Relaxed surfaces of Cs2Co3S4 (Ibam)

Miller indices refer to the conventional cell with roughly a = 5.7 Å, b = 11.2 Å, c = 13.9 Å. A slab's termination, or an adsorbate's site, needn't be the most stable one. Unless it was free, the lattice is the bulk crystal's, which may come from another functional.

A (001) slab (24 Co, 16 Cs and 32 S atoms), relaxed in RPBE with the first 40 atoms held:
72
Lattice="-11.4453 0 0 -5.7227 -11.3729 0 0 0 30.5519" pbc="T T F"
Cs -10.238 -6.926 7.397
Cs -4.515 -6.926 7.397
Cs -9.792 -1.24 7.397
Cs -4.069 -1.24 7.397
S -15.938 -9.824 9.299
S -10.216 -9.824 9.299
S -13.063 -7.22 9.303
S -7.34 -7.22 9.303
S -9.814 -4.137 9.299
S -4.091 -4.137 9.299
S -6.967 -1.534 9.303
S -1.244 -1.534 9.303
Co -11.474 -11.353 10.491
Co -5.752 -11.353 10.491
Co -14.337 -8.687 10.472
Co -8.614 -8.687 10.472
Co -11.501 -8.397 10.514
Co -5.779 -8.397 10.514
Co -14.278 -5.666 10.491
Co -8.555 -5.666 10.491
Co -11.415 -3.001 10.473
Co -5.693 -3.001 10.473
Co -8.528 -2.711 10.514
Co -2.805 -2.711 10.514
S -12.781 -9.871 11.673
S -7.058 -9.871 11.673
S -9.893 -7.19 11.652
S -4.17 -7.19 11.652
S -12.971 -4.185 11.673
S -7.249 -4.185 11.673
S -10.137 -1.504 11.652
S -4.414 -1.504 11.652
Cs -15.694 -9.973 14.017
Cs -9.971 -9.973 14.017
Cs -12.833 -7.087 14.035
Cs -7.11 -7.087 14.035
Cs -10.058 -4.286 14.017
Cs -4.336 -4.286 14.017
Cs -7.197 -1.4 14.035
Cs -1.474 -1.4 14.035
S -12.754 -9.866 16.401
S -7.03 -9.865 16.402
S -9.919 -7.186 16.381
S -4.196 -7.185 16.381
S -12.998 -4.18 16.4
S -7.276 -4.181 16.401
S -10.111 -1.498 16.379
S -4.389 -1.5 16.378
Co -14.363 -8.66 17.54
Co -8.639 -8.659 17.54
Co -11.39 -2.973 17.539
Co -5.668 -2.973 17.539
Co -11.476 -8.37 17.581
Co -5.752 -8.368 17.583
Co -8.613 -5.704 17.563
Co -2.89 -5.703 17.562
Co -8.554 -2.682 17.578
Co -2.833 -2.684 17.578
Co -11.418 -0.018 17.562
Co -5.693 -0.017 17.56
S -10.201 -9.838 18.749
S -4.106 -4.149 18.75
S -15.924 -9.837 18.751
S -13.078 -7.233 18.756
S -7.354 -7.233 18.757
S -9.827 -4.148 18.75
S -6.953 -1.545 18.753
S -1.231 -1.548 18.753
Cs -13.098 -10.131 20.658
Cs -7.379 -10.132 20.66
Cs -12.651 -4.444 20.662
Cs -6.929 -4.444 20.662
